Relaxed surfaces of TiSi39C40 (Pm)

Miller indices refer to the conventional cell with roughly a = 5.3 Å, b = 12.3 Å, c = 12.7 Å, beta = 98.0°. A slab's termination, or an adsorbate's site, needn't be the most stable one. Unless it was free, the lattice is the bulk crystal's, which may come from another functional.

A (010) slab (40 C, 39 Si and 1 Ti atoms), relaxed in r2SCAN with the first 40 atoms held:
80
Lattice="5.3439 0 0 1.7826 12.6047 0 0 0 25.5054" pbc="T T F"
Si 2.671 0.001 10.445
Si 0.89 2.522 10.443
C 2.671 3.154 10.439
Si 2.672 5.044 10.439
C 4.452 5.674 10.439
Si 4.452 7.563 10.439
C 6.234 8.185 10.439
Si 6.234 10.08 10.44
C 4.453 10.714 10.439
C 0.894 0.625 10.461
C 3.566 0.625 11.981
Si 3.563 2.522 11.981
C 5.342 3.156 11.981
Si 5.343 5.046 11.981
C 1.781 5.671 11.981
Si 1.781 7.561 11.981
C 3.561 8.187 11.981
Si 3.561 10.083 11.981
C 1.78 10.713 11.981
Si 1.782 12.603 11.981
Si 2.671 0.001 13.516
C 0.894 0.625 13.5
Si 0.89 2.522 13.518
C 2.671 3.154 13.522
Si 2.672 5.044 13.522
C 4.452 5.674 13.522
Si 4.452 7.563 13.523
C 6.234 8.185 13.522
Si 6.234 10.08 13.521
C 4.453 10.714 13.522
Si 1.785 12.603 15.028
C 3.575 0.626 15.05
Si 3.565 2.525 15.062
C 5.341 3.164 15.057
Si 5.343 5.049 15.062
C 1.782 5.672 15.064
Si 1.782 7.56 15.064
C 3.564 8.184 15.067
Si 3.563 10.08 15.065
C 1.782 10.712 15.06
C 4.46 10.763 7.344
C 0.935 0.707 7.443
C 2.661 3.205 7.353
C 4.437 5.705 7.369
C 6.184 8.261 7.434
Si 1.083 2.442 7.613
Si 2.855 4.941 7.596
Si 4.615 7.449 7.586
Si 6.036 9.997 7.615
Si 4.289 12.503 7.577
Si 3.555 2.537 8.836
Si 5.343 5.056 8.846
Si 3.567 10.102 8.834
Si 5.345 0.024 8.875
C 3.583 0.651 8.879
C 5.32 3.178 8.89
C 1.761 5.704 8.875
Si 1.781 7.583 8.864
C 3.538 8.216 8.875
C 1.802 10.745 8.887
C 0.904 0.646 16.532
Si 2.657 0.014 16.614
Si 0.886 2.5 16.609
C 2.644 3.181 16.603
C 4.44 5.686 16.647
C 6.209 8.229 16.638
C 4.474 10.738 16.613
Si 2.672 5.053 16.654
Si 4.457 7.582 16.651
Si 6.249 10.144 16.67
Si 3.717 2.415 17.879
Si 5.534 4.89 17.917
Si 1.934 7.438 17.914
Si 3.357 10.01 17.883
C 3.522 0.677 18.1
C 1.76 5.684 18.14
C 3.499 8.264 18.079
C 1.811 10.859 18.129
C 5.335 3.125 18.154
Ti 0.05 0.169 18.361

A (001) slab (40 C, 39 Si and 1 Ti atoms), relaxed in r2SCAN with the first 32 atoms held:
80
Lattice="5.3439 0 0 0 12.3498 0 0 0 25.4162" pbc="T T F"
Si 0 0 10.499
Si 2.675 1.545 10.508
Si 5.343 3.092 10.504
Si 2.67 4.633 10.502
Si 5.342 6.175 10.503
Si 2.67 7.717 10.502
Si 5.343 9.258 10.504
Si 2.675 10.804 10.508
C 5.343 0 12.394
C 2.674 1.544 12.398
C 5.343 3.091 12.392
C 2.669 4.634 12.39
C 5.342 6.175 12.393
C 2.669 7.716 12.39
C 5.343 9.259 12.392
C 2.674 10.805 12.398
Si 3.564 0 13.028
Si 0.891 1.547 13.012
Si 3.561 3.093 13.015
Si 0.889 4.633 13.02
Si 3.56 6.175 13.018
Si 0.889 7.717 13.02
Si 3.561 9.257 13.015
Si 0.891 10.802 13.012
C 3.563 0 14.939
C 0.893 1.552 14.895
C 3.559 3.099 14.9
C 0.889 4.634 14.911
C 3.56 6.175 14.908
C 0.889 7.716 14.911
C 3.559 9.251 14.9
C 0.893 10.798 14.895
C 5.316 0 7.527
C 5.32 6.175 7.513
C 2.652 1.549 7.61
C 2.651 4.626 7.61
C 2.651 7.723 7.61
C 2.652 10.8 7.61
C 5.332 3.088 7.672
C 5.332 9.262 7.672
Si 1.746 0 7.875
Si 4.437 1.525 7.947
Si 4.438 4.653 7.931
Si 1.744 6.175 7.891
Si 4.438 7.697 7.931
Si 4.437 10.825 7.947
Si 1.778 3.088 8.024
Si 1.778 9.262 8.024
C 1.79 0 9.932
C 4.455 1.551 9.948
C 4.451 4.628 9.943
C 1.783 6.175 9.932
C 4.451 7.722 9.943
C 4.455 10.799 9.948
C 1.779 3.088 9.974
C 1.779 9.262 9.974
Si 1.787 0 15.494
Si 1.785 3.071 15.506
Si 4.425 4.628 15.537
Si 1.794 6.175 15.486
Si 4.425 7.722 15.537
Si 1.785 9.279 15.506
Si 4.458 1.535 15.566
Si 4.458 10.815 15.566
C 1.753 0 17.324
C 1.772 3.087 17.443
C 1.762 6.175 17.446
C 1.772 9.263 17.443
C 4.488 1.565 17.464
C 4.403 4.627 17.501
C 4.403 7.723 17.501
C 4.488 10.784 17.464
Si 0.848 4.618 17.64
Si 0.848 7.732 17.64
Si 0.929 1.489 18.128
Si 3.54 3.033 18.137
Si 3.54 9.317 18.137
Si 0.929 10.861 18.128
Ti 3.467 0 18.309
Si 3.538 6.175 18.34

A (001) slab (40 C, 39 Si and 1 Ti atoms), relaxed in r2SCAN with the first 32 atoms held:
80
Lattice="5.3439 0 0 0 12.3498 0 0 0 25.4162" pbc="T T F"
Si 0 0 10.499
Si 2.675 1.545 10.508
Si 5.343 3.092 10.504
Si 2.67 4.633 10.502
Si 5.342 6.175 10.503
Si 2.67 7.717 10.502
Si 5.343 9.258 10.504
Si 2.675 10.804 10.508
C 5.343 0 12.394
C 2.674 1.544 12.398
C 5.343 3.091 12.392
C 2.669 4.634 12.39
C 5.342 6.175 12.393
C 2.669 7.716 12.39
C 5.343 9.259 12.392
C 2.674 10.805 12.398
Si 3.564 0 13.028
Si 0.891 1.547 13.012
Si 3.561 3.093 13.015
Si 0.889 4.633 13.02
Si 3.56 6.175 13.018
Si 0.889 7.717 13.02
Si 3.561 9.257 13.015
Si 0.891 10.802 13.012
C 3.563 0 14.939
C 0.893 1.552 14.895
C 3.559 3.099 14.9
C 0.889 4.634 14.911
C 3.56 6.175 14.908
C 0.889 7.716 14.911
C 3.559 9.251 14.9
C 0.893 10.798 14.895
C 5.342 0 7.6
C 2.671 1.545 7.6
C 0 3.088 7.6
C 2.67 4.631 7.602
C 0 6.175 7.59
C 2.67 7.719 7.602
C 0 9.262 7.6
C 2.671 10.805 7.6
Si 1.781 0 7.945
Si 4.453 1.545 7.948
Si 4.453 4.632 7.942
Si 4.453 7.717 7.942
Si 4.453 10.805 7.948
Si 1.781 3.087 7.956
Si 1.779 6.175 7.955
Si 1.781 9.263 7.956
C 1.785 0 9.948
C 4.455 1.546 9.949
C 4.451 4.633 9.946
C 1.779 6.175 9.948
C 4.451 7.717 9.946
C 4.455 10.803 9.949
C 1.782 3.088 9.951
C 1.782 9.261 9.951
Si 1.785 0 15.495
Si 1.784 3.071 15.502
Si 4.426 4.629 15.533
Si 1.795 6.175 15.486
Si 4.426 7.721 15.533
Si 1.784 9.279 15.502
Si 4.459 1.534 15.567
Si 4.459 10.815 15.567
C 1.746 0 17.321
C 1.776 3.09 17.436
C 1.77 6.175 17.444
C 1.776 9.26 17.436
C 4.492 1.564 17.476
C 4.41 4.632 17.5
C 4.41 7.718 17.5
C 4.492 10.786 17.476
Si 0.856 4.621 17.637
Si 0.856 7.729 17.637
Si 3.547 3.039 18.086
Si 3.547 9.311 18.086
Si 0.94 1.495 18.156
Si 0.94 10.855 18.156
Ti 3.433 0 18.314
Si 3.542 6.175 18.358

A (100) slab (80 C, 78 Si and 2 Ti atoms), relaxed in r2SCAN with the first 80 atoms held:
160
Lattice="12.3498 0 0 0 12.7301 0 0 0 24.3181" pbc="T T F"
Si 1.547 6.605 9.997
Si 4.633 6.613 9.996
Si 7.717 6.613 9.996
Si 10.802 6.605 9.997
Si 0 1.506 10.183
Si 3.091 1.502 10.174
Si 6.175 1.5 10.172
Si 9.259 1.502 10.174
C 1.552 8.47 10.262
C 4.634 8.485 10.261
C 7.716 8.485 10.261
C 10.798 8.47 10.262
C 3.088 3.38 10.44
C 6.175 3.377 10.437
C 9.262 3.38 10.44
C 0 3.386 10.451
Si 1.572 11.607 10.701
Si 4.64 11.607 10.702
Si 7.71 11.607 10.702
Si 10.777 11.607 10.701
C 4.633 0.75 10.967
C 7.717 0.75 10.967
C 1.548 0.75 10.968
C 10.801 0.75 10.968
Si 0 8.976 11.204
Si 3.093 8.983 11.234
Si 6.175 8.986 11.232
Si 9.257 8.983 11.234
Si 1.545 3.876 11.413
Si 4.633 3.87 11.407
Si 7.717 3.87 11.407
Si 10.804 3.876 11.413
C 0 10.842 11.365
C 3.105 10.861 11.51
C 6.175 10.864 11.501
C 9.245 10.861 11.51
C 1.544 5.748 11.677
C 4.634 5.741 11.671
C 7.716 5.741 11.671
C 10.805 5.748 11.677
Si 0 6.247 12.646
Si 3.093 6.234 12.641
Si 6.175 6.237 12.641
Si 9.257 6.234 12.641
Si 1.552 1.132 12.821
Si 4.635 1.129 12.818
Si 7.715 1.129 12.818
Si 10.798 1.132 12.821
C 0 8.139 12.913
C 3.099 8.101 12.903
C 6.175 8.108 12.905
C 9.251 8.101 12.903
C 1.551 3.011 13.086
C 4.633 3.005 13.084
C 7.716 3.005 13.084
C 10.799 3.011 13.086
Ti 0 11.171 13.346
Si 6.175 11.236 13.348
Si 3.128 11.235 13.351
Si 9.222 11.235 13.351
C 0 0.448 13.624
C 3.095 0.378 13.613
C 6.175 0.377 13.611
C 9.255 0.378 13.613
Si 1.572 8.599 13.886
Si 4.637 8.612 13.877
Si 7.713 8.612 13.877
Si 10.777 8.599 13.886
Si 0 3.493 14.054
Si 3.092 3.498 14.054
Si 6.175 3.498 14.053
Si 9.258 3.498 14.054
C 4.655 10.49 14.146
C 7.695 10.49 14.146
C 1.673 10.443 14.181
C 10.677 10.443 14.181
C 0 5.37 14.319
C 3.091 5.367 14.319
C 6.175 5.369 14.318
C 9.259 5.367 14.319
Si 6.175 7.02 7.292
Si 2.58 7.111 7.455
Si 9.77 7.111 7.455
Si 0 7.261 7.475
C 3.074 8.794 7.705
C 6.175 8.793 7.698
C 9.275 8.794 7.705
C 0 9.145 7.665
Si 1.506 1.922 7.781
Si 4.625 1.949 7.761
Si 7.725 1.949 7.761
Si 10.844 1.922 7.781
Ti 0 11.444 7.771
C 1.536 3.649 7.91
C 10.813 3.649 7.91
C 4.636 3.661 7.919
C 7.714 3.661 7.919
Si 3.058 11.923 8.093
Si 9.291 11.923 8.093
C 0 0.952 8.166
C 6.175 1.019 8.189
C 3.088 1.058 8.234
C 9.262 1.058 8.234
Si 6.175 11.885 8.17
Si 4.646 9.281 8.526
Si 7.704 9.281 8.526
Si 1.588 9.368 8.587
Si 10.762 9.368 8.587
Si 3.078 4.224 8.698
Si 9.272 4.224 8.698
Si 0 4.259 8.698
Si 6.175 4.26 8.705
C 4.622 11.185 8.805
C 7.727 11.185 8.805
C 1.627 11.204 8.92
C 10.723 11.204 8.92
C 0 6.14 9.047
C 3.077 6.084 8.988
C 6.175 6.115 9.023
C 9.272 6.084 8.988
Si 1.606 5.822 15.33
Si 4.575 5.828 15.327
Si 7.775 5.828 15.327
Si 10.744 5.822 15.33
Si 3.087 0.633 15.476
Si 9.263 0.633 15.476
Si 0 0.731 15.523
Si 6.175 0.724 15.516
C 3.087 2.453 15.616
C 9.262 2.453 15.616
C 1.555 7.657 15.638
C 4.629 7.664 15.63
C 7.721 7.664 15.63
C 10.795 7.657 15.638
C 0 2.692 15.803
C 6.175 2.676 15.785
Si 1.552 10.904 16.137
Si 4.646 10.899 16.13
Si 7.704 10.899 16.13
Si 10.798 10.904 16.137
C 1.536 0.022 16.188
C 4.641 0.018 16.181
C 7.709 0.018 16.181
C 10.814 0.022 16.188
Si 0 8.4 16.317
Si 6.175 8.398 16.334
Si 3.093 8.411 16.361
Si 9.257 8.411 16.361
Si 1.645 2.983 16.619
Si 4.535 2.972 16.622
Si 7.815 2.972 16.622
Si 10.705 2.983 16.619
C 0 10.08 16.652
C 3.098 10.094 16.695
C 6.175 10.074 16.687
C 9.251 10.094 16.695
C 2.402 4.733 16.775
C 3.787 4.73 16.769
C 8.562 4.73 16.769
C 9.948 4.733 16.775

A (10-1) slab (80 C, 78 Si and 2 Ti atoms), relaxed in r2SCAN with the first 68 atoms held:
160
Lattice="12.3498 0 0 0 13.0982 0 0 0 24.987" pbc="T T F"
C 1.551 5.47 10.948
C 4.633 5.463 10.949
C 7.716 5.463 10.949
C 10.799 5.47 10.948
C 0 8.126 11.123
C 3.091 8.124 11.124
C 6.175 8.125 11.122
C 9.259 8.124 11.124
C 1.552 10.776 11.303
C 4.634 10.79 11.295
C 7.716 10.79 11.295
C 10.798 10.776 11.303
C 0 0.293 11.353
C 3.105 0.369 11.478
C 6.175 0.368 11.468
C 9.245 0.369 11.478
Si 1.552 3.645 11.464
Si 4.635 3.64 11.464
Si 7.715 3.64 11.464
Si 10.798 3.645 11.464
Si 0 6.302 11.639
Si 3.092 6.307 11.637
Si 6.175 6.306 11.636
Si 9.258 6.307 11.637
Si 1.547 8.963 11.813
Si 4.633 8.97 11.809
Si 7.717 8.97 11.809
Si 10.802 8.963 11.813
Si 0 11.62 11.959
Si 3.093 11.638 11.984
Si 6.175 11.64 11.981
Si 9.257 11.638 11.984
C 0 3.343 12.476
C 3.095 3.274 12.494
C 6.175 3.273 12.493
C 9.255 3.274 12.494
Ti 0 1.395 13.032
Si 3.128 1.455 13.011
Si 6.175 1.455 13.008
Si 9.222 1.455 13.011
C 0 6.201 13.529
C 3.088 6.191 13.521
C 6.175 6.188 13.52
C 9.262 6.191 13.521
C 4.634 8.849 13.694
C 7.716 8.849 13.694
C 1.544 8.857 13.696
C 10.805 8.857 13.696
C 0 11.545 13.861
C 3.099 11.506 13.867
C 6.175 11.513 13.866
C 9.251 11.506 13.867
C 4.655 1.095 14.039
C 7.695 1.095 14.039
Si 0 4.374 14.043
Si 3.091 4.366 14.036
Si 6.175 4.364 14.035
Si 9.259 4.366 14.036
C 1.673 1.066 14.09
C 10.677 1.066 14.09
Si 1.545 7.039 14.211
Si 4.633 7.031 14.208
Si 7.717 7.031 14.208
Si 10.804 7.039 14.211
Si 0 9.705 14.381
Si 3.093 9.692 14.382
Si 6.175 9.695 14.381
Si 9.257 9.692 14.382
C 3.954 1.644 7.598
C 5.32 1.637 7.601
Ti 12.31 12.027 7.899
Si 9.269 0.374 7.981
Si 3.205 13.046 7.991
Si 6.092 13.062 8.019
C 0 4.712 8.539
C 3.092 4.713 8.514
C 6.162 4.689 8.493
C 9.27 4.654 8.535
C 1.53 7.413 8.702
C 10.809 7.407 8.727
C 12.339 10.231 8.719
C 7.722 7.348 8.769
C 4.638 7.38 8.783
C 3.113 10.059 8.769
C 6.19 10.079 8.784
C 9.229 10.051 8.754
C 1.607 12.715 8.845
C 7.726 12.769 8.827
Si 9.254 2.927 8.94
Si 3.166 2.966 8.888
Si 6.098 2.953 8.901
C 10.728 12.702 8.886
Si 7.706 5.518 8.96
Si 1.555 5.587 8.965
Si 4.638 5.551 8.982
Si 10.799 5.573 8.982
C 4.646 12.584 9.028
Si 0.012 3.082 9.1
Si 3.078 8.271 9.121
Si 6.193 8.283 9.137
Si 9.256 8.279 9.141
Si -0.001 8.289 9.158
Si 7.728 10.874 9.317
Si 4.649 10.787 9.397
Si 1.66 10.864 9.418
Si 10.659 10.856 9.421
C 1.587 2.481 9.864
C 7.676 2.498 9.893
C 10.812 2.478 9.924
C 4.629 2.521 10.008
Si 1.558 0.699 10.403
Si 7.698 0.72 10.441
Si 10.804 0.684 10.426
Si 4.635 0.722 10.488
Si 1.577 12.384 14.517
Si 4.638 12.387 14.548
Si 7.707 12.392 14.503
Si 10.777 12.376 14.542
C 1.552 4.004 15.093
C 4.632 4.007 15.06
C 7.713 4.001 15.092
C 10.802 4.015 15.126
Si 1.564 2.202 15.649
Si 4.635 2.201 15.628
Si 7.715 2.197 15.642
Si 10.786 2.21 15.651
C 1.694 6.948 16.024
C 7.567 6.944 16.021
C 10.803 6.957 15.986
C 4.632 6.905 16.183
C 3.131 9.62 16.345
C 6.134 9.622 16.345
C 3.096 1.743 16.527
C 6.178 1.732 16.502
C 9.254 1.71 16.523
C 12.347 1.69 16.463
Si 3.129 7.831 16.465
Si 6.136 7.832 16.464
C 0.013 9.422 16.471
C 9.246 9.415 16.476
C 10.798 12.128 16.543
C 4.631 12.205 16.495
C 7.717 12.189 16.544
Si 1.672 5.132 16.632
Si 7.588 5.128 16.631
C 1.551 12.186 16.556
Si 4.634 5.007 16.689
Si 10.802 5.184 16.697
Si 1.53 10.37 16.678
Si 7.734 10.372 16.679
Si 0.044 7.32 16.775
Si 9.213 7.32 16.777
Si 9.272 0.031 16.895
Si 12.334 0.02 16.863
Si 3.117 0.059 16.893
Si 6.151 0.054 16.872
Si 10.803 10.279 17.001
Si 4.631 10.457 17.315
C 0.103 5.544 17.487
C 9.153 5.545 17.492
